Relaxed point defects in Ag4Hg3Sn2Se9 (P1)

Each is one defect in a periodic cell, named by the atoms that it adds and removes. Nearby atoms may have rearranged, and its site needn't be the most stable one. Unless it was free, the lattice is the bulk crystal's, which may come from another functional.

One Ag vacancy (Ag15Hg12Se36Sn8), relaxed in r2SCAN+rVV10:
71
Lattice="-7.3973 0.262 -10.4929 -11.1644 -6.4598 0.0323 -14.5755 12.8166 -10.9184" pbc="T T T"
Sn -29.602 8.594 -21.235
Hg -28.133 6.624 -18.187
Ag -20.498 10.697 -17.875
Se -26.919 4.301 -17.389
Hg -17.663 9.095 -17.242
Hg -25.036 9.21 -17.239
Se -23.496 6.729 -16.828
Se -19.991 8.526 -16.543
Hg -26.583 5.027 -15.033
Hg -19.19 5.067 -14.907
Sn -23.179 6.438 -14.303
Sn -15.829 6.517 -14.222
Ag -19.562 8.608 -13.872
Se -17.993 10.795 -13.865
Ag -23.276 2.191 -13.83
Se -21.769 4.421 -13.753
Se -14.662 4.339 -13.708
Se -22.189 8.654 -13.347
Se -14.738 8.678 -13.263
Se -18.451 2.243 -13.226
Se -25.492 6.301 -13.158
Se -18.156 6.489 -13.103
Se -21.933 0.098 -12.95
Ag -18.486 10.042 -11.451
Ag -22.286 3.703 -11.347
Ag -14.733 3.951 -11.169
Ag -18.619 -2.369 -11.054
Sn -18.577 2.062 -10.638
Sn -14.806 8.418 -10.638
Sn -11.237 2.196 -10.485
Ag -14.834 -0.063 -10.315
Ag -18.477 6.274 -10.319
Se -21.098 6.07 -10.241
Ag -10.994 6.354 -10.195
Se -13.621 6.213 -10.089
Ag -7.509 0.044 -9.992
Se -17.124 4.066 -10.03
Se -13.345 10.398 -10.008
Se -17.437 -0.128 -9.92
Se -10.156 -0.087 -9.945
Se -9.734 4.119 -9.767
Se -17.196 8.477 -9.789
Se -13.557 -2.254 -9.684
Se -20.95 2.145 -9.716
Se -13.612 2.175 -9.61
Se -17.432 -4.166 -9.489
Hg -9.592 0.626 -7.573
Ag -16.779 4.219 -7.48
Hg -13.593 6.276 -7.456
Hg -17.359 0.154 -7.305
Ag -13.301 -2.271 -7.079
Ag -9.533 4.056 -7.139
Se -12.24 4.075 -6.754
Se -8.617 -1.926 -6.61
Hg -13.861 1.977 -6.571
Hg -6.461 2.551 -6.597
Se -15.916 -2.007 -6.526
Se -8.718 6.432 -6.263
Se -12.226 -0.039 -6.159
Se -4.972 0.166 -6.076
Se -16.312 2.141 -5.991
Se -8.771 2.034 -5.675
Se -12.738 -4.379 -5.632
Hg -8.238 -1.071 -4.301
Hg -16.005 -1.586 -4
Sn -12.229 -0.143 -3.595
Sn -4.826 0.003 -3.523
Se -10.746 -2.127 -3.047
Ag -12.227 -4.312 -2.89
Se -3.707 2.193 -2.595
Se -7.137 0.222 -2.475

Au in place of one Hg atom (Ag12AuHg8Se27Sn6, charge +1), loosely relaxed in r2SCAN+rVV10:
54
Lattice="-3.8082 -6.0152 -10.2802 10.9658 -6.186 0.303 -0.1986 -12.6458 0.3353" pbc="T T T"
Sn 3.389 -10.268 -9.99
Sn -0.466 -16.656 -9.797
Sn 6.972 -16.499 -9.674
Ag -0.34 -12.504 -9.572
Se 4.493 -12.513 -9.464
Ag 3.359 -18.768 -9.367
Se -2.957 -12.563 -9.42
Ag 7.146 -12.351 -9.434
Se 0.933 -10.174 -9.257
Se -2.504 -8.36 -9.281
Se 0.707 -18.832 -9.142
Se 1.01 -14.686 -9.12
Se 4.67 -20.964 -8.994
Se -2.888 -16.491 -9.026
Se 4.471 -16.423 -9.017
Hg 4.868 -12.318 -6.876
Hg -2.472 -11.945 -6.885
Ag -2.262 -7.855 -6.678
Au 0.618 -18.603 -6.61
Ag 1.395 -14.897 -6.526
Hg 0.897 -10.265 -6.486
Ag 4.777 -20.853 -6.36
Se 2.338 -7.987 -6.362
Hg 4.171 -16.605 -6.281
Se -1.383 -14.389 -6.223
Se 6.019 -14.631 -6.115
Se -1.486 -5.563 -5.868
Hg 7.556 -22.108 -5.822
Se 2.214 -12.491 -5.692
Se 5.875 -18.601 -5.488
Se -1.494 -10.074 -5.479
Se 5.549 -10.361 -5.319
Se 1.888 -16.991 -5.128
Hg 2.768 -7.493 -3.954
Hg -1.032 -13.786 -3.837
Hg 6.374 -13.942 -3.748
Sn -1.239 -6.102 -3.33
Sn 2.369 -12.506 -3.117
Sn 5.951 -18.759 -2.934
Se 0.179 -8.14 -2.878
Ag -1.239 -10.49 -2.818
Se 7.534 -8.171 -2.782
Ag 2.381 -4.094 -2.755
Se 3.72 -14.596 -2.641
Ag 6.052 -10.43 -2.617
Se -0.213 -3.93 -2.293
Se 3.415 -10.328 -2.147
Se 3.869 -6.234 -2.063
Se 7.072 -16.603 -1.99
Se 0.075 -12.593 -1.92
Se 7.403 -12.567 -1.895
Ag -0.282 -8.874 -0.487
Ag 6.968 -8.719 -0.359
Ag 3.279 -14.942 -0.146

Au in place of one Hg atom (Ag12AuHg8Se27Sn6, charge +3), relaxed in r2SCAN+rVV10:
54
Lattice="-3.8082 -6.0152 -10.2802 10.9658 -6.186 0.303 -0.1986 -12.6458 0.3353" pbc="T T T"
Sn 3.392 -10.161 -10.011
Sn -0.392 -16.577 -9.874
Sn 6.973 -16.441 -9.747
Ag -0.153 -12.441 -9.557
Ag 7.146 -12.346 -9.645
Ag 3.338 -18.68 -9.392
Se -2.803 -12.435 -9.443
Se 0.7 -18.817 -9.288
Se 4.539 -12.352 -9.346
Se 0.934 -10.075 -9.288
Se -2.544 -8.302 -9.307
Se -2.864 -16.501 -9.11
Se 4.674 -20.851 -8.971
Se 4.517 -16.369 -9.001
Se 1.056 -14.648 -9.044
Hg 1.091 -18.376 -6.771
Hg -2.729 -12.165 -6.812
Ag 5.085 -8.672 -6.761
Hg 4.561 -12.285 -6.706
Hg 0.718 -9.985 -6.555
Ag -2.419 -8.119 -6.647
Au 8.138 -10.119 -6.536
Ag 1.099 -14.54 -6.41
Hg 4.352 -16.646 -6.266
Se 2.514 -8.1 -6.301
Se -1.513 -14.576 -6.24
Se 5.938 -14.494 -6.06
Se -1.402 -5.877 -5.919
Se 2.092 -12.256 -5.681
Se 5.751 -18.812 -5.47
Se -1.584 -10.275 -5.472
Se 6.033 -10.519 -5.345
Se 2.02 -16.617 -5.172
Hg 2.662 -7.541 -3.866
Hg -1.201 -14.057 -3.791
Hg 6.315 -13.866 -3.665
Sn -1.303 -6.081 -3.321
Sn 2.316 -12.478 -3.112
Sn 5.924 -18.745 -2.897
Se 0.087 -8.14 -2.821
Ag 2.496 -4.144 -2.811
Ag 5.976 -10.318 -2.674
Se 3.714 -14.516 -2.643
Se 7.485 -8.161 -2.647
Ag 9.693 -16.597 -2.501
Se -0.142 -3.947 -2.379
Se 3.38 -10.262 -2.208
Se 7.046 -16.552 -2.019
Se -0.034 -12.581 -2.049
Se 3.847 -6.245 -2.033
Se 7.371 -12.441 -1.858
Ag -0.145 -8.599 -0.307
Ag 3.206 -14.981 -0.194
Ag 7.066 -8.497 -0.161

Au in place of one Hg atom (Ag12AuHg8Se27Sn6, charge -1), relaxed in r2SCAN+rVV10:
54
Lattice="-3.8082 -6.0152 -10.2802 10.9658 -6.186 0.303 -0.1986 -12.6458 0.3353" pbc="T T T"
Sn 3.345 -10.195 -10.016
Sn -0.449 -16.573 -9.814
Sn 6.947 -16.486 -9.751
Ag -0.288 -12.384 -9.581
Se -2.921 -12.52 -9.464
Se 4.467 -12.421 -9.466
Ag 7.09 -12.227 -9.458
Se -2.56 -8.29 -9.496
Ag 3.319 -18.672 -9.37
Se 0.688 -18.793 -9.254
Se 1.023 -14.6 -9.168
Se 0.941 -10.101 -9.178
Se 4.635 -20.893 -9.034
Se -2.824 -16.471 -8.939
Se 4.526 -16.401 -8.936
Hg 4.733 -12.117 -6.881
Ag -2.172 -8.175 -6.942
Hg -2.683 -12.287 -6.829
Hg 0.798 -18.58 -6.623
Ag 1.444 -14.601 -6.582
Ag 4.934 -20.94 -6.448
Se 2.39 -8.166 -6.304
Se -1.33 -14.478 -6.154
Se 5.982 -14.443 -6.177
Hg 0.582 -10.004 -6.228
Hg 4.173 -16.255 -5.988
Hg 7.908 -9.579 -5.861
Se -1.536 -5.885 -5.847
Se 2.193 -12.232 -5.718
Se -1.803 -10.262 -5.454
Se 5.686 -18.584 -5.449
Se 5.613 -10.333 -5.216
Se 1.846 -16.711 -5.13
Au -0.765 -13.775 -3.924
Hg 2.694 -7.587 -3.877
Hg 6.409 -13.775 -3.812
Sn -1.199 -6.211 -3.331
Sn 2.359 -12.505 -3.158
Sn 5.963 -18.843 -2.919
Se 0.13 -8.304 -2.833
Ag 2.479 -4.103 -2.777
Se 3.823 -14.511 -2.674
Se 7.651 -8.148 -2.714
Ag 9.668 -16.924 -2.557
Ag 6.119 -10.333 -2.516
Se -0.193 -3.997 -2.383
Se 3.457 -10.312 -2.158
Se 3.853 -6.24 -2.062
Se 7.024 -16.622 -2.014
Se 0.131 -12.687 -1.935
Se 7.45 -12.547 -1.87
Ag -0.196 -8.876 -0.364
Ag 7.068 -8.728 -0.289
Ag 3.348 -15.055 -0.216

Au in place of one Hg atom (Ag12AuHg8Se27Sn6, atomic moments summing to 0.7 μB), loosely relaxed in r2SCAN+rVV10:
54
Lattice="-3.8082 -6.0152 -10.2802 10.9658 -6.186 0.303 -0.1986 -12.6458 0.3353" pbc="T T T"
Sn 3.325 -10.152 -9.968
Sn -0.489 -16.564 -9.86
Sn 6.942 -16.49 -9.712
Se -2.912 -12.532 -9.473
Ag -0.282 -12.378 -9.521
Ag 7.051 -12.22 -9.529
Se -2.6 -8.273 -9.468
Se 0.649 -18.814 -9.386
Se 4.425 -12.371 -9.356
Ag 3.261 -18.609 -9.35
Se 0.906 -10.079 -9.175
Se 4.621 -20.807 -9.128
Se 0.961 -14.615 -9.102
Se -2.837 -16.488 -8.933
Se 4.522 -16.367 -8.918
Hg 1.269 -18.546 -6.884
Ag -2.211 -8.489 -6.902
Hg -2.718 -12.617 -6.822
Hg 4.757 -11.839 -6.815
Ag 5.143 -20.581 -6.621
Ag 0.988 -14.482 -6.456
Se 2.495 -8.261 -6.35
Se 6.01 -14.22 -6.168
Hg 0.564 -9.938 -6.213
Se -1.664 -14.966 -6.088
Hg 4.168 -15.959 -6.012
Se -1.209 -6.202 -5.886
Se 2.138 -12.263 -5.712
Au 7.986 -10.689 -5.652
Se 5.684 -18.337 -5.41
Se -1.75 -10.577 -5.448
Se 5.709 -9.943 -5.367
Se 1.87 -16.649 -5.263
Hg 2.842 -7.589 -3.967
Hg -1.01 -14.076 -3.839
Hg 6.376 -13.689 -3.757
Sn -1.144 -6.291 -3.321
Sn 2.362 -12.485 -3.173
Sn 5.932 -18.713 -2.894
Ag 2.476 -4.163 -2.932
Se 0.243 -8.334 -2.818
Se 3.774 -14.522 -2.661
Ag 6.152 -10.387 -2.745
Se 7.537 -8.061 -2.604
Ag 9.611 -16.696 -2.449
Se -0.147 -4.07 -2.38
Se 3.483 -10.329 -2.215
Se 3.827 -6.244 -2.059
Se 6.983 -16.516 -1.966
Se 0.052 -12.638 -2.023
Se 7.503 -12.479 -1.855
Ag 3.437 -2.523 -0.585
Ag -0.173 -8.952 -0.393
Ag 6.989 -8.733 -0.214

Au in place of one Hg atom (Ag12AuHg8Se27Sn6, charge +2, atomic moments summing to 0.7 μB), loosely relaxed in r2SCAN+rVV10:
54
Lattice="-3.8082 -6.0152 -10.2802 10.9658 -6.186 0.303 -0.1986 -12.6458 0.3353" pbc="T T T"
Sn 3.424 -10.237 -9.997
Sn -0.432 -16.595 -9.822
Sn 7.02 -16.489 -9.722
Ag -0.27 -12.488 -9.629
Ag 3.394 -18.735 -9.443
Se -2.887 -12.531 -9.416
Se 4.522 -12.456 -9.388
Ag 7.159 -12.372 -9.44
Se 0.953 -10.145 -9.301
Se -2.478 -8.351 -9.292
Se 0.766 -18.766 -9.163
Se -2.877 -16.49 -9.07
Se 4.523 -16.404 -9.061
Se 1.059 -14.648 -9.142
Se 4.648 -20.91 -8.918
Hg 4.736 -12.198 -6.771
Hg -2.49 -12.07 -6.842
Ag -2.408 -8.06 -6.669
Au 0.662 -18.589 -6.647
Hg 0.823 -10.283 -6.597
Ag 1.324 -14.861 -6.541
Hg 4.217 -16.573 -6.358
Ag 4.699 -20.804 -6.291
Hg 7.918 -9.756 -6.292
Se 2.3 -8.011 -6.326
Se -1.364 -14.45 -6.179
Se 5.946 -14.522 -6.103
Se -1.431 -5.8 -5.894
Se 2.165 -12.467 -5.696
Se 5.851 -18.585 -5.494
Se -1.492 -10.178 -5.451
Se 5.635 -10.261 -5.31
Se 1.95 -16.95 -5.211
Hg 2.664 -7.574 -3.873
Hg -1.063 -13.849 -3.779
Hg 6.287 -13.912 -3.705
Sn -1.249 -6.126 -3.321
Sn 2.336 -12.473 -3.117
Sn 5.929 -18.725 -2.93
Ag 2.43 -4.088 -2.87
Se 0.12 -8.19 -2.832
Se 7.516 -8.128 -2.775
Se 3.704 -14.551 -2.609
Ag 6.06 -10.37 -2.618
Ag 9.703 -16.714 -2.48
Se -0.176 -3.954 -2.347
Se 3.416 -10.295 -2.175
Se 3.836 -6.201 -2.086
Se 7.065 -16.567 -1.989
Se 0.066 -12.601 -1.898
Se 7.385 -12.51 -1.907
Ag -0.276 -8.74 -0.378
Ag 7.081 -8.612 -0.32
Ag 3.345 -14.859 -0.102

One interstitial H atom (Ag12HHg9Se27Sn6, charge +1), loosely relaxed in r2SCAN+rVV10:
55
Lattice="-3.8082 -6.0152 -10.2802 10.9658 -6.186 0.303 -0.1986 -12.6458 0.3353" pbc="T T T"
Sn 3.317 -10.184 -9.987
Sn -0.425 -16.531 -9.811
Sn 6.963 -16.484 -9.809
Ag -0.255 -12.383 -9.574
Se -2.888 -12.528 -9.542
Se -2.506 -8.347 -9.513
Ag 3.179 -18.591 -9.398
Se 4.532 -12.349 -9.357
Ag 7.167 -12.311 -9.393
Se 0.574 -18.824 -9.284
Se 1.065 -14.584 -9.168
Se 4.561 -20.809 -9.07
Se -2.879 -16.421 -9.088
Se 0.946 -10.128 -9.1
Se 4.55 -16.393 -8.978
Hg -2.565 -12.238 -6.964
Ag -2.374 -8.162 -6.934
Hg 1.274 -18.327 -6.813
Hg 3.865 -12.715 -6.849
Ag 5.062 -21.244 -6.601
Ag 1.208 -14.413 -6.55
Se 2.434 -8.185 -6.4
Hg 8.155 -10.183 -6.345
Se 5.886 -14.271 -6.209
Hg 4.589 -16.59 -6.112
Se -1.442 -14.535 -6.134
Hg 0.288 -9.447 -6.082
Se -1.196 -6.025 -5.943
Se 5.794 -18.847 -5.457
Se 1.794 -12.005 -5.535
Se -1.948 -10.283 -5.368
Se 2.127 -16.488 -5.286
Se 5.805 -10.52 -5.303
H 6.145 -9.473 -4.284
Hg 2.875 -7.47 -4.055
Hg -1.028 -13.891 -3.765
Hg 6.344 -13.697 -3.822
Sn -1.15 -6.193 -3.397
Sn 2.363 -12.459 -3.056
Ag 2.51 -4.141 -2.957
Sn 5.979 -18.773 -2.89
Se 0.271 -8.213 -2.868
Se 3.793 -14.483 -2.66
Se 7.528 -8.197 -2.717
Ag 9.715 -16.671 -2.425
Se -0.127 -4.002 -2.45
Se 3.452 -10.25 -2.156
Ag 6.089 -10.501 -2.053
Se 3.863 -6.233 -2.089
Se 7.029 -16.574 -1.988
Se 7.549 -12.65 -1.871
Se 0.061 -12.593 -1.885
Ag 3.571 -2.603 -0.595
Ag -0.346 -8.746 -0.444
Ag 7.154 -8.583 -0.226

One interstitial H atom (Ag12HHg9Se27Sn6, charge -1), loosely relaxed in r2SCAN+rVV10:
55
Lattice="-3.8082 -6.0152 -10.2802 10.9658 -6.186 0.303 -0.1986 -12.6458 0.3353" pbc="T T T"
Sn -0.402 -16.536 -9.93
Sn 3.348 -10.232 -9.891
Sn 6.867 -16.434 -9.762
Se 0.888 -18.731 -9.577
Se -2.937 -12.472 -9.55
Ag -0.294 -12.338 -9.553
Ag 7.102 -12.253 -9.573
Se 4.478 -12.465 -9.357
Se -2.613 -8.331 -9.387
Ag 3.619 -18.75 -9.253
Se -2.86 -16.365 -9.257
Se 1.015 -14.565 -9.194
Se 0.921 -10.055 -9.121
Se 4.699 -21.023 -8.77
Se 4.524 -16.36 -8.787
H -1.322 -6.298 -8.384
Hg 1.358 -18.613 -6.995
Hg -2.672 -12.364 -6.954
Se -1.255 -6.264 -6.913
Hg 4.802 -12.163 -6.765
Ag -2.27 -8.737 -6.835
Ag 1.279 -14.585 -6.566
Hg 8.195 -10.265 -6.422
Se -1.439 -14.604 -6.155
Hg 0.64 -9.834 -6.238
Ag 5.087 -20.849 -6.13
Se 2.561 -8.153 -6.124
Se 6.043 -14.468 -5.933
Hg 4.089 -16.081 -5.711
Se 2.189 -12.258 -5.737
Se 5.706 -18.429 -5.419
Se -1.579 -10.639 -5.312
Se 5.916 -10.381 -5.265
Se 1.732 -16.758 -5.182
Hg -1.063 -13.981 -3.76
Sn -1.428 -5.798 -3.713
Hg 6.44 -13.773 -3.552
Hg 2.352 -7.541 -3.63
Sn 2.375 -12.441 -3.206
Sn 5.899 -18.727 -2.893
Se -0.153 -8.011 -2.934
Ag 2.379 -4.067 -2.774
Se 7.501 -8.103 -2.683
Se 3.736 -14.486 -2.621
Ag 6.062 -10.417 -2.549
Ag 9.651 -16.613 -2.303
Se 3.415 -10.217 -2.278
Se -0.212 -3.851 -2.309
Se 0.095 -12.556 -1.999
Se 3.82 -6.139 -2.036
Se 7.002 -16.544 -1.883
Se 7.505 -12.418 -1.718
Ag 3.265 -15.017 -0.152
Ag 10.509 -14.773 -0.175
Ag 7.103 -8.79 -0.248

In in place of one Sn atom (Ag12Hg9InSe27Sn5, charge -1), loosely relaxed in r2SCAN+rVV10:
54
Lattice="-3.8082 -6.0152 -10.2802 10.9658 -6.186 0.303 -0.1986 -12.6458 0.3353" pbc="T T T"
Sn 3.355 -10.149 -10
Sn -0.445 -16.556 -9.868
Sn 6.924 -16.497 -9.751
Ag -0.272 -12.341 -9.608
Ag 7.072 -12.268 -9.535
Se -2.586 -8.309 -9.468
Ag 3.245 -18.654 -9.409
Se -2.89 -12.49 -9.44
Se 4.441 -12.402 -9.423
Se 0.633 -18.803 -9.305
Se 1.038 -14.585 -9.276
Se 0.957 -10.091 -9.136
Se 4.64 -20.832 -9.047
Se -2.859 -16.455 -9.045
Se 4.517 -16.407 -8.925
Ag -2.19 -8.378 -6.912
Hg 4.839 -12.201 -6.833
Hg 0.858 -18.582 -6.686
Ag 1.389 -14.61 -6.709
Ag 4.903 -21.017 -6.505
Hg 8.048 -18.494 -6.474
Se 2.351 -8.221 -6.349
Se -1.345 -14.417 -6.162
Hg 8.051 -9.805 -6.166
Se 5.975 -14.518 -6.076
Hg 0.585 -10.1 -6.119
Hg 4.172 -16.378 -5.986
Se -1.523 -6.008 -5.917
Se 2.188 -12.3 -5.7
Se 5.573 -18.64 -5.479
Se -1.792 -10.391 -5.356
Se 5.728 -10.335 -5.283
Se 1.774 -16.663 -5.193
Hg 2.857 -7.496 -4.014
Hg 6.375 -13.956 -3.668
Hg -1.196 -13.937 -3.694
Sn -1.222 -6.196 -3.382
Sn 2.374 -12.489 -3.159
In 5.933 -18.695 -2.905
Se 0.21 -8.202 -2.879
Se 7.505 -8.15 -2.766
Ag 2.463 -4.166 -2.843
Se 3.746 -14.538 -2.638
Ag 6.086 -10.446 -2.584
Ag 9.704 -16.639 -2.382
Se -0.181 -4 -2.394
Se 3.43 -10.283 -2.214
Se 3.816 -6.248 -2.061
Se 7.051 -16.508 -1.969
Se 0.102 -12.577 -1.961
Se 7.471 -12.533 -1.874
Ag 3.499 -2.521 -0.538
Ag -0.214 -8.738 -0.414
Ag 7.174 -8.73 -0.312

In in place of one Sn atom (Ag12Hg9InSe27Sn5, charge +1), loosely relaxed in r2SCAN+rVV10:
54
Lattice="-3.8082 -6.0152 -10.2802 10.9658 -6.186 0.303 -0.1986 -12.6458 0.3353" pbc="T T T"
Sn 3.303 -10.535 -9.882
Sn -0.384 -16.659 -9.798
Sn 6.977 -16.485 -9.751
Se 4.515 -21.075 -9.582
Ag -0.262 -12.516 -9.594
Se -2.886 -12.525 -9.506
Se -2.488 -8.348 -9.451
Ag 7.046 -12.366 -9.4
Se 0.731 -18.895 -9.284
Se 1.103 -14.681 -9.266
Ag 3.399 -18.728 -9.249
Se 0.905 -10.252 -9.137
Se 4.549 -16.402 -8.983
Se -2.794 -16.617 -8.939
Se 4.485 -12.542 -8.912
Ag 4.691 -20.707 -7.064
Ag -2.28 -8.356 -6.871
Hg 1.093 -18.457 -6.744
Ag 1.37 -14.477 -6.678
Hg 8.047 -18.425 -6.559
Se 2.307 -8.272 -6.362
Se -1.417 -14.407 -6.288
Hg 4.672 -11.716 -6.345
Se 5.97 -14.145 -6.121
Hg 0.34 -9.886 -6.124
Hg 4.103 -15.884 -6.033
Hg 8.153 -10.036 -6.01
Se 5.412 -18.417 -5.932
Se -1.392 -6.034 -5.867
Se 2.097 -12.167 -5.577
Se -1.968 -10.386 -5.259
Se 5.739 -9.591 -5.264
Se 1.825 -16.583 -5.164
Hg -0.826 -13.828 -3.963
Hg 2.499 -7.659 -3.933
In 5.573 -6.464 -3.841
Hg 6.439 -13.701 -3.722
Sn -1.239 -6.131 -3.31
Sn 2.475 -12.563 -3.078
Ag 6.011 -10.491 -2.796
Se 0.052 -8.247 -2.776
Ag 2.454 -4.14 -2.815
Ag -1.082 -10.627 -2.684
Se 3.891 -14.619 -2.634
Se 7.639 -7.458 -2.543
Se -0.197 -3.947 -2.396
Se 3.413 -10.33 -2.136
Se 3.69 -6.336 -2.121
Se 7.342 -17.682 -1.854
Se 0.197 -12.794 -1.893
Se 7.439 -12.399 -1.804
Ag 3.597 -2.569 -0.534
Ag 0.006 -8.897 -0.284
Ag 7.235 -8.66 -0.317

As in place of one Se atom (Ag12AsHg9Se26Sn6, charge -1), relaxed in r2SCAN+rVV10:
54
Lattice="-3.8082 -6.0152 -10.2802 10.9658 -6.186 0.303 -0.1986 -12.6458 0.3353" pbc="T T T"
Sn 3.323 -10.173 -9.988
Sn -0.472 -16.532 -9.843
Sn 6.88 -16.391 -9.761
Ag 7.049 -12.176 -9.751
Ag -0.371 -12.298 -9.555
Se 4.431 -12.416 -9.486
Se -2.623 -8.198 -9.467
Ag 3.269 -18.648 -9.39
Se -2.976 -12.429 -9.385
Se 0.653 -18.745 -9.267
Se 0.938 -14.52 -9.217
Se 0.905 -10.03 -9.173
Se 4.612 -20.852 -9.062
Se -2.876 -16.434 -9.026
Se 4.473 -16.385 -8.889
Hg 4.873 -12.181 -6.918
Ag -2.129 -8.318 -6.948
Hg -2.626 -12.216 -6.792
Ag 1.31 -14.595 -6.663
Hg 0.771 -18.596 -6.623
Ag 4.906 -20.94 -6.483
Hg 0.719 -10.114 -6.262
Se 2.409 -8.127 -6.284
Se 6.024 -14.517 -6.159
Hg 8.038 -9.704 -6.206
Hg 4.184 -16.303 -5.956
Se -1.329 -14.383 -5.915
Se -1.549 -5.96 -5.89
Se 2.256 -12.306 -5.735
Se 5.704 -18.6 -5.465
Se -1.662 -10.282 -5.385
Se 5.734 -10.335 -5.341
Se 1.813 -16.66 -5.184
Hg 2.688 -7.544 -3.859
Hg 6.463 -13.797 -3.815
Hg -0.966 -14.893 -3.405
Sn -1.162 -6.148 -3.36
Sn 2.307 -12.475 -3.174
Sn 5.964 -18.788 -2.941
Se 0.138 -8.272 -2.869
Ag 2.734 -4.106 -2.912
Se 7.464 -8.214 -2.689
Se 3.844 -14.403 -2.622
Ag 6.008 -10.479 -2.612
Ag 9.618 -16.719 -2.412
As 0.196 -4.174 -2.359
Se 3.391 -10.285 -2.192
Se 0.014 -12.631 -2.121
Se 6.982 -16.566 -2
Se 3.912 -6.266 -2.034
Se 7.484 -12.53 -1.889
Ag -0.195 -8.717 -0.387
Ag 7.005 -8.813 -0.265
Ag 3.236 -15.034 -0.219

As in place of one Se atom (Ag12AsHg9Se26Sn6, charge +1), loosely relaxed in r2SCAN+rVV10:
54
Lattice="-3.8082 -6.0152 -10.2802 10.9658 -6.186 0.303 -0.1986 -12.6458 0.3353" pbc="T T T"
Ag -3.722 -6.084 -10.13
Sn 3.341 -10.189 -9.979
Sn -0.367 -16.572 -9.917
Sn 6.951 -16.523 -9.715
Ag -0.304 -12.362 -9.575
Se -2.561 -8.323 -9.505
Ag 3.223 -18.745 -9.414
Se -2.918 -12.552 -9.435
Se 0.638 -18.819 -9.267
Se 4.666 -12.301 -9.323
Se -2.819 -16.472 -9.179
Se 0.989 -14.561 -9.169
Se 0.949 -10.113 -9.14
Se 4.645 -20.873 -9.048
Se 4.54 -16.529 -8.864
Ag -2.163 -8.326 -6.966
Hg -2.535 -12.342 -6.853
Hg 0.936 -18.53 -6.677
Ag 1.418 -14.589 -6.616
Hg 4.734 -12.279 -6.583
Ag 4.965 -20.782 -6.493
Se 2.463 -8.155 -6.309
Hg 8.042 -22.619 -6.158
Hg 0.597 -9.9 -6.202
Se 6.072 -14.5 -6.107
Hg 4.297 -16.4 -6.017
Se -1.233 -14.503 -6.039
Se -1.419 -6.045 -5.91
Se 2.178 -12.226 -5.753
Se 5.812 -18.604 -5.364
Se -1.742 -10.354 -5.412
Se 5.89 -10.164 -5.442
Se 1.925 -16.662 -5.183
Hg 2.756 -7.504 -3.914
Hg 6.386 -13.993 -3.669
Sn -1.244 -6.223 -3.361
Hg 9.183 -20.459 -3.248
Sn 2.321 -12.542 -3.204
Sn 6.071 -6.172 -3.149
Ag 6.109 -10.48 -2.891
Se 0.165 -8.252 -2.884
Ag 2.402 -4.028 -2.851
Se 3.778 -14.52 -2.635
Ag 9.708 -16.713 -2.462
Se -0.212 -4.055 -2.359
As 7.282 -8.292 -2.278
Se -0.002 -12.724 -2.177
Se 3.436 -10.34 -2.25
Se 7.045 -16.631 -1.971
Se 3.736 -6.133 -2.037
Se 7.423 -12.525 -1.874
Ag 3.518 -2.493 -0.531
Ag -0.261 -8.727 -0.439
Ag 7.291 -8.47 0.215

As in place of one Se atom (Ag12AsHg9Se26Sn6, atomic moments summing to 0.7 μB), loosely relaxed in r2SCAN+rVV10:
54
Lattice="-3.8082 -6.0152 -10.2802 10.9658 -6.186 0.303 -0.1986 -12.6458 0.3353" pbc="T T T"
Sn 3.359 -10.24 -10.003
Sn -0.502 -16.605 -9.828
Sn 6.92 -16.496 -9.706
Ag -0.351 -12.377 -9.573
Se -2.975 -12.579 -9.529
Ag 7.086 -12.331 -9.467
Ag 3.267 -18.669 -9.377
Se -2.556 -8.356 -9.374
Se 4.453 -12.447 -9.336
Se 0.654 -18.798 -9.203
Se 0.975 -14.61 -9.229
Se 0.941 -10.134 -9.176
Se 4.622 -20.88 -9.136
Se -2.882 -16.527 -8.97
Se 4.491 -16.418 -8.929
Hg -2.481 -12.246 -6.976
Hg 4.819 -11.902 -6.758
Ag -2.246 -8.194 -6.762
Ag 1.449 -14.915 -6.725
Hg 0.618 -18.495 -6.587
Ag 4.75 -20.762 -6.543
Se -1.405 -14.667 -6.292
Hg 0.81 -10.275 -6.298
Se 2.323 -8.132 -6.314
Se 5.919 -14.398 -6.2
Hg 4.177 -16.293 -5.992
Hg 7.572 -9.471 -5.88
Se -1.698 -5.82 -5.845
Se 2.125 -12.522 -5.653
Se 5.795 -18.526 -5.484
Se -1.629 -10.357 -5.467
As 5.261 -10.024 -5.144
Se 1.878 -16.813 -5.033
Hg -0.875 -13.932 -3.97
Hg 2.736 -7.55 -3.917
Hg 6.377 -13.761 -3.842
Sn -1.249 -6.192 -3.349
Sn 2.377 -12.543 -3.112
Sn 5.964 -18.774 -2.954
Se 0.125 -8.257 -2.886
Ag 6.147 -10.326 -2.66
Se 7.636 -8.093 -2.673
Ag 2.512 -4.137 -2.673
Se 3.814 -14.547 -2.598
Ag 9.677 -16.783 -2.476
Se -0.183 -4.03 -2.345
Se 3.414 -10.342 -2.157
Se 3.89 -6.293 -2.053
Se 7.021 -16.589 -2.004
Se 0.065 -12.707 -1.968
Se 7.4 -12.516 -1.895
Ag -0.204 -8.974 -0.451
Ag 7.075 -8.703 -0.259
Ag 3.303 -15.046 -0.147
